Relaxed surfaces of Na12CaSr2C9N18 (P-3m1)

Miller indices refer to the conventional cell with roughly a = 10.1 Å, c = 6.4 Å. A slab's termination, or an adsorbate's site, needn't be the most stable one. Unless it was free, the lattice is the bulk crystal's, which may come from another functional.

A (10-11) slab (27 C, 3 Ca, 54 N, 36 Na and 6 Sr atoms), relaxed in r2SCAN with the first 42 atoms held:
126
Lattice="10.1799 0 0 5.09 10.8595 0 0 0 29.2836" pbc="T T F"
N 3.409 3.809 12.848
N 6.771 3.809 12.848
N 1.669 0.212 12.867
N 8.511 0.212 12.867
N 8.569 7.529 12.918
N 11.791 7.529 12.918
C 2.573 0.169 13.701
C 7.607 0.169 13.701
Na 5.09 1.964 13.689
Sr 10.18 2.023 13.735
C 2.545 3.826 13.725
C 7.635 3.826 13.725
Sr 5.09 5.629 13.716
C 7.663 7.483 13.75
C 12.697 7.483 13.75
Na 5.09 9.256 13.725
Ca 10.18 9.256 13.725
Na 10.18 5.688 13.762
N 3.479 0.123 14.533
N 6.701 0.123 14.533
N 8.499 3.843 14.603
N 11.861 3.843 14.603
N 6.759 7.44 14.583
N 13.601 7.44 14.583
C 10.18 7.489 16.247
N 10.18 8.717 16.163
Na 7.653 9.271 16.244
Na 12.706 9.271 16.244
Na 5.09 0.248 16.299
C 10.18 0.248 16.299
N 10.18 1.479 16.303
Na 10.18 3.873 16.307
N 5.09 5.093 16.271
Na 7.635 5.677 16.299
Na 12.725 5.677 16.299
N 10.18 6.261 16.327
Na 5.09 7.482 16.292
N 5.09 9.876 16.295
Na 2.564 2.084 16.354
Na 7.616 2.084 16.354
N 5.09 2.637 16.436
C 5.09 3.866 16.352
N 3.527 0.058 7.923
N 6.653 0.058 7.923
N 8.684 3.932 8.026
N 11.676 3.932 8.026
N 3.539 7.393 7.977
N 6.64 7.393 7.977
Sr 5.09 9.28 8.346
Sr 5.09 1.95 8.366
Na 10.18 9.209 8.479
Ca 10.18 5.614 8.629
Na 5.09 5.688 8.612
C 2.567 0.156 8.665
C 7.613 0.156 8.665
Na 10.18 2.149 8.65
C 2.505 3.867 8.701
C 7.675 3.867 8.701
C 7.629 7.385 8.68
C 12.731 7.385 8.68
N 1.591 0.241 9.429
N 8.589 0.241 9.429
N 3.523 3.789 9.406
N 6.657 3.789 9.406
N 8.631 7.367 9.417
N 11.728 7.367 9.417
N 5.09 1.427 11.027
Na 2.547 2.006 10.992
Na 7.633 2.006 10.992
Na 7.623 5.615 10.986
Na 12.737 5.615 10.986
N 5.09 8.683 11.042
Na 7.66 9.262 11.007
Na 12.7 9.262 11.007
Na 10.18 0.195 11.102
Na 5.09 3.797 11.092
N 10.18 5.077 11.11
Na 10.18 7.467 11.142
C 5.09 0.214 11.222
C 10.18 3.85 11.2
C 5.09 7.461 11.154
N 10.18 2.622 11.292
N 5.09 6.231 11.274
N 10.18 9.858 11.428
N 8.517 3.927 18.096
N 11.843 3.927 18.096
N 6.778 7.531 18.094
N 13.582 7.531 18.094
N 3.47 0.389 18.162
N 6.71 0.389 18.162
Ca 5.09 2.136 18.84
Na 10.18 2.126 18.829
Na 5.09 5.692 18.789
Sr 10.18 5.787 18.834
Sr 5.09 9.386 18.831
C 2.558 3.894 18.927
C 7.622 3.894 18.927
Na 10.18 9.408 18.863
C 2.584 0.337 19.005
C 7.596 0.337 19.005
C 7.626 7.549 18.976
C 12.734 7.549 18.976
N 3.464 3.857 19.772
N 6.716 3.857 19.772
N 1.688 0.283 19.859
N 8.492 0.283 19.859
N 8.487 7.558 19.868
N 11.873 7.558 19.868
Na 2.479 2.153 21.185
Na 7.701 2.153 21.185
Na 7.523 5.749 21.179
Na 12.837 5.749 21.179
N 5.09 1.534 21.251
Na 7.716 9.396 21.256
Na 12.644 9.396 21.256
C 5.09 0.3 21.377
N 10.18 2.708 21.397
C 10.18 3.94 21.417
N 10.18 5.18 21.389
N 5.09 6.317 21.373
C 5.09 7.55 21.413
N 5.09 8.789 21.405
Na 10.18 0.348 21.518
Na 5.09 3.932 21.466
Na 10.18 7.571 21.529
N 10.18 9.932 21.458

A (11-20) slab (27 C, 3 Ca, 54 N, 36 Na and 6 Sr atoms), relaxed in r2SCAN with the first 66 atoms held:
126
Lattice="6.3408 0 0 0 17.6322 0 0 0 32.5379" pbc="T T F"
N 1.506 0.93 12.79
N 3.534 6.841 12.848
N 2.807 10.791 12.848
N 4.835 16.702 12.79
N 0.723 4.907 12.86
N 5.618 12.725 12.86
C 2.155 1.453 13.696
Na 5.224 1.459 13.705
C 0 4.408 13.724
Na 3.17 4.408 13.724
Na 1.117 7.357 13.742
Na 5.224 10.275 13.742
C 0 13.224 13.724
Na 3.17 13.224 13.724
Na 1.117 16.174 13.705
C 4.185 16.179 13.696
C 4.185 7.363 13.752
C 2.155 10.269 13.752
N 2.807 1.975 14.6
N 5.618 3.909 14.588
N 0.723 13.723 14.588
N 3.534 15.657 14.6
N 4.835 7.886 14.658
N 1.506 9.746 14.658
C 0 0 16.269
Na 3.17 0 16.269
N 5.618 0.997 16.269
Sr 1.045 2.939 16.269
Na 4.218 2.939 16.269
N 2.807 4.866 16.269
C 2.155 5.909 16.269
Na 5.224 5.899 16.269
N 1.506 6.956 16.269
Na 0 8.816 16.269
Ca 3.17 8.816 16.269
N 4.835 10.676 16.269
Na 1.117 11.733 16.269
C 4.185 11.723 16.269
N 3.534 12.767 16.269
Na 2.123 14.693 16.269
Sr 5.296 14.693 16.269
N 0.723 16.635 16.269
N 2.807 1.975 17.938
N 4.835 7.886 17.88
N 1.506 9.746 17.88
N 3.534 15.657 17.938
N 5.618 3.909 17.95
N 0.723 13.723 17.95
C 2.155 1.453 18.842
Na 5.224 1.459 18.832
C 0 4.408 18.814
Na 3.17 4.408 18.814
Na 1.117 7.357 18.795
C 4.185 7.363 18.786
C 2.155 10.269 18.786
Na 5.224 10.275 18.795
C 0 13.224 18.814
Na 3.17 13.224 18.814
Na 1.117 16.174 18.832
C 4.185 16.179 18.842
N 1.506 0.93 19.748
N 0.723 4.907 19.678
N 3.534 6.841 19.69
N 2.807 10.791 19.69
N 5.618 12.725 19.678
N 4.835 16.702 19.748
N 5.352 7.866 8.229
Na 5.107 10.173 8.375
N 5.182 3.929 8.457
Na 3.06 4.673 8.468
N 0.754 11.399 8.642
Na 1.193 7.402 8.741
C 4.379 7.409 8.786
C 6.233 4.311 8.906
C 1.889 11.011 8.892
N 3.426 6.91 9.431
N 2.968 10.676 9.413
N 0.921 4.767 9.484
Sr 5.287 5.856 10.924
Na 3.22 8.784 11.058
Na 6.318 0.069 11.237
N 4.676 1.632 11.236
Na 1.205 3.225 11.243
Na 2.143 5.935 11.173
Na 4.185 11.642 11.151
Sr 1.101 11.663 11.175
N 1.408 15.846 11.221
C 4.14 2.754 11.289
N 0.689 7.82 11.286
C 0.001 8.835 11.336
C 2.146 14.842 11.261
N 3.591 3.834 11.401
N 5.659 9.86 11.404
N 2.887 13.873 11.351
Ca 3.122 17.583 11.413
Na 5.272 14.644 11.508
Na 5.272 14.644 21.03
N 3.591 3.834 21.137
N 5.659 9.86 21.134
Ca 3.122 17.583 21.124
C 4.14 2.754 21.248
C 0.001 8.835 21.202
N 2.887 13.873 21.187
Na 6.318 0.069 21.301
N 4.676 1.632 21.302
Na 1.205 3.225 21.295
N 0.689 7.82 21.252
C 2.146 14.842 21.277
N 1.408 15.846 21.317
Na 2.143 5.935 21.365
Na 4.185 11.642 21.387
Sr 1.101 11.663 21.363
Na 3.22 8.784 21.479
Sr 5.287 5.856 21.613
N 0.921 4.767 23.054
N 3.426 6.91 23.107
N 2.968 10.676 23.125
C 6.233 4.311 23.632
C 1.889 11.011 23.646
Na 1.193 7.402 23.797
C 4.379 7.409 23.752
N 0.754 11.399 23.896
N 5.182 3.929 24.081
Na 3.06 4.673 24.07
Na 5.107 10.173 24.162
N 5.352 7.866 24.309

A (01-12) slab (36 C, 4 Ca, 72 N, 48 Na and 8 Sr atoms), relaxed in r2SCAN with the first 84 atoms held:
168
Lattice="10.1799 0 0 0 18.7377 0 0 0 28.3509" pbc="T T F"
N 0 3.386 11.62
N 3.409 5.58 11.664
N 6.771 5.58 11.664
N 0 9.748 11.701
N 0 15.97 11.678
N 3.421 18.075 11.694
N 6.759 18.075 11.694
N 3.479 11.827 11.786
N 6.701 11.827 11.786
C 2.517 0.049 12.13
C 7.663 0.049 12.13
Na 2.526 3.14 12.122
Na 7.653 3.14 12.122
C 2.545 6.294 12.175
C 7.635 6.294 12.175
Na 2.564 9.447 12.228
Na 7.616 9.447 12.228
C 2.573 12.539 12.22
C 7.607 12.539 12.22
Na 2.545 15.663 12.175
Na 7.635 15.663 12.175
N 1.611 0.761 12.564
N 8.569 0.761 12.564
N 5.09 2.84 12.649
N 1.681 7.007 12.686
N 8.499 7.007 12.686
N 5.09 9.201 12.73
N 1.669 13.25 12.656
N 8.511 13.25 12.656
N 5.09 15.355 12.672
C 5.09 14.593 13.638
Na 0 17.76 13.603
Na 0 2.146 13.667
C 5.09 2.146 13.667
Na 0 5.269 13.73
Sr 5.09 5.265 13.655
Na 0 8.395 13.675
C 5.09 8.436 13.695
Na 0 11.515 13.667
Ca 5.09 11.515 13.667
Na 0 14.634 13.658
Sr 5.09 17.765 13.678
N 5.09 13.828 14.603
N 1.681 16.022 14.647
N 8.499 16.022 14.647
N 5.09 1.452 14.684
N 5.09 7.674 14.661
N 1.669 9.779 14.678
N 8.511 9.779 14.678
N 1.611 3.531 14.769
N 8.569 3.531 14.769
C 2.573 10.49 15.114
C 7.607 10.49 15.114
Na 2.564 13.582 15.106
Na 7.616 13.582 15.106
Na 2.526 1.151 15.211
Na 7.653 1.151 15.211
C 2.517 4.243 15.203
C 7.663 4.243 15.203
Na 2.545 7.367 15.158
Na 7.635 7.367 15.158
C 2.545 16.735 15.158
C 7.635 16.735 15.158
N 3.479 11.202 15.547
N 6.701 11.202 15.547
N 3.421 4.954 15.639
N 6.759 4.954 15.639
N 0 13.281 15.633
N 0 0.905 15.714
N 0 7.059 15.656
N 3.409 17.449 15.67
N 6.771 17.449 15.67
C 0 6.297 16.622
Na 5.09 6.339 16.642
Na 5.09 9.464 16.586
Sr 0 15.706 16.639
C 0 0.14 16.679
Na 5.09 0.099 16.659
Ca 0 3.219 16.65
Na 5.09 3.219 16.65
Sr 0 9.469 16.661
C 0 12.587 16.65
Na 5.09 12.587 16.65
Na 5.09 15.711 16.714
Na 0 18.706 7.848
Na 0 8.883 7.914
Na 0 3.023 8.108
N 1.601 1.346 8.801
N 8.579 1.346 8.801
N 1.778 7.526 8.813
N 8.402 7.526 8.813
N 2.097 13.483 9.013
N 8.083 13.483 9.013
C 2.471 2.114 9.249
C 7.709 2.114 9.249
C 2.581 8.316 9.332
C 7.599 8.316 9.332
Na 2.378 5.261 9.387
Na 7.802 5.261 9.387
Na 2.394 11.266 9.426
Na 7.786 11.266 9.426
C 2.694 14.484 9.391
C 7.486 14.484 9.391
N 0 10.816 9.478
Na 2.38 17.581 9.527
Na 7.8 17.581 9.527
N 0 4.809 9.611
N 3.295 2.878 9.732
N 6.885 2.878 9.732
N 3.285 15.481 9.823
N 6.895 15.481 9.823
N 0 17.556 9.799
N 3.349 9.095 9.885
N 6.831 9.095 9.885
Sr 0 13.488 10.423
C 0 4.099 10.621
Na 5.09 4.132 10.63
C 0 10.287 10.593
Ca 0 1.07 10.739
Na 5.09 1.3 10.744
Sr 0 7.299 10.652
Na 5.09 10.423 10.709
Na 5.09 13.767 10.731
Na 5.09 16.588 10.653
C 0 16.747 10.737
Na 5.09 7.627 10.821
N 0 5.504 17.563
N 0 18.092 17.63
N 3.45 7.548 17.734
N 6.73 7.548 17.734
N 0 11.957 17.706
N 3.403 1.41 17.759
N 6.777 1.41 17.759
N 3.428 14.076 17.759
N 6.752 14.076 17.759
Na 2.619 5.284 17.912
Na 7.561 5.284 17.912
C 2.665 8.476 18.015
C 7.515 8.476 18.015
Na 2.646 11.507 17.983
Na 7.534 11.507 17.983
Na 2.667 17.786 17.971
Na 7.513 17.786 17.971
C 2.537 2.236 18.09
C 7.643 2.236 18.09
C 2.519 14.752 18.245
C 7.661 14.752 18.245
N 1.907 9.383 18.275
N 8.273 9.383 18.275
N 1.689 3.056 18.393
N 8.491 3.056 18.393
N 5.09 4.89 18.663
N 1.591 15.418 18.706
N 8.589 15.418 18.706
N 5.09 11.498 18.819
N 5.09 17.512 18.765
Na 0 13.619 19.312
Na 0 4.159 19.491
Ca 5.09 13.718 19.455
Sr 5.09 1.221 19.633
Sr 5.09 7.325 19.607
C 5.09 10.537 19.634
C 5.09 16.621 19.646
Na 0 16.866 19.581
C 5.09 4.153 19.671
N 5.09 9.62 20.417
N 5.09 15.75 20.495
N 5.09 3.424 20.652

A (11-21) slab (27 C, 3 Ca, 54 N, 36 Na and 6 Sr atoms), relaxed in r2SCAN with the first 49 atoms held:
126
Lattice="11.9932 0 0 -0.968 11.9541 0 0 0 28.3789" pbc="T T F"
C 0.076 4.37 12.09
Na -0.378 10.443 12.139
Na 5.583 10.387 12.111
Na 6.087 4.449 12.168
N 1.189 4.033 12.496
N 4.836 8.157 12.528
N 0.841 8.149 12.581
Na 4.906 1.017 12.74
C 10.996 1.063 12.782
C 4.492 7.014 12.826
Sr 10.473 7.021 12.785
N 8.125 5.896 12.984
N 7.75 9.874 12.987
N 4.149 5.87 13.126
Na 3.352 3.635 13.439
Na 9.349 3.635 13.439
Na 2.868 9.612 13.439
C 8.865 9.612 13.439
N 2.556 1.399 13.753
N 10.573 1.374 13.895
N 9.98 9.35 13.892
Sr 8.225 0.249 14.093
C 2.213 0.256 14.053
C 7.702 6.207 14.096
Na 1.798 6.253 14.138
N 4.896 11.074 14.298
N 5.516 3.237 14.382
N 0.901 11.067 14.35
Na 0.617 2.821 14.71
Na 6.114 8.781 14.739
C 6.629 2.9 14.789
Na 0.154 8.836 14.768
N 7.74 2.565 15.196
N 7.276 6.517 15.209
N 11.407 6.602 15.203
Ca 5.029 5.452 15.424
C 11.025 5.452 15.424
C 4.545 11.429 15.424
Na 10.541 11.429 15.424
N 10.643 4.303 15.645
N 2.781 4.388 15.639
N 2.317 8.339 15.652
Na 3.943 2.124 16.109
Na 9.903 2.068 16.08
C 3.429 8.005 16.059
Na 9.44 8.084 16.138
N 4.541 7.667 16.466
N 4.193 11.784 16.55
N 8.189 11.792 16.498
N 5.953 8.886 7.828
Sr 7.076 3.138 8.293
Na 8.044 7.705 8.277
Na 2.823 1.253 8.521
N 7.357 5.46 8.511
C 6.292 9.463 8.848
N 1.278 4.519 8.868
N 5.072 1.972 9.019
C 1.006 3.343 8.986
N 0.744 2.126 9.166
C 6.489 5.806 9.334
Na -0.779 11.815 9.534
Na 0.003 6.287 9.633
Na 5.134 11.868 9.786
Sr 4.186 8.296 10.014
N 10.261 9.814 10.04
N 6.542 9.95 9.972
C 4.56 2.399 10.07
C 9.969 8.634 10.122
N 5.68 6.138 10.188
N 9.661 7.428 10.224
Na 10.697 2.659 10.365
N 8.251 2.834 10.435
N 1.368 11.727 10.405
N 1.938 7.353 10.522
Na 8.83 5.27 10.641
Na 2.863 5.102 10.727
C 2.433 11.2 10.717
Na 8.414 10.989 10.94
N 3.511 10.7 11.032
C 7.811 1.86 11.074
N 4.024 2.792 11.097
Ca 1.684 1.821 11.5
C 1.395 7.762 11.548
Na 7.139 7.861 11.615
N 11.419 0.743 11.663
N 7.369 0.898 11.686
N 10.95 4.692 11.675
N 0.232 1.67 16.732
C 7.818 10.652 16.74
C 2.42 4.57 16.802
Sr 1.818 10.719 16.842
Na 8.149 4.52 17.008
N 7.457 9.488 17.001
N -0.544 9.568 16.961
C 1.291 1.373 17.276
Na 0.728 7.305 17.301
Na 6.799 7.162 17.391
N 5.754 5.028 17.669
N 2.376 1.083 17.794
Na 7.374 1.371 17.884
Na 5.165 10.014 17.899
C 5.493 3.858 18.003
Sr 11.567 3.879 17.995
N 2.065 4.76 17.975
C 11.102 9.874 18.103
N 5.215 2.704 18.291
N 9.131 2.903 18.34
Na 3.889 6.413 18.437
N 8.978 7.061 18.38
C 10.097 6.691 18.73
Na 4.765 0.348 18.925
N 2.976 9.963 18.939
Na 3.063 2.86 19.04
N 11.242 6.354 19.045
Ca 8.56 9.327 19.158
C 9.87 2.638 19.298
C 2.609 8.847 19.271
N 10.748 10.143 19.252
N 5.904 11.62 19.464
N 2.208 7.71 19.568
Na 1.233 5.764 19.991
N 10.809 2.5 20.08
C 6.874 11.239 20.101
Na 0.072 8.499 20.198
Na 10.739 0.204 20.354
N 7.881 10.814 20.691
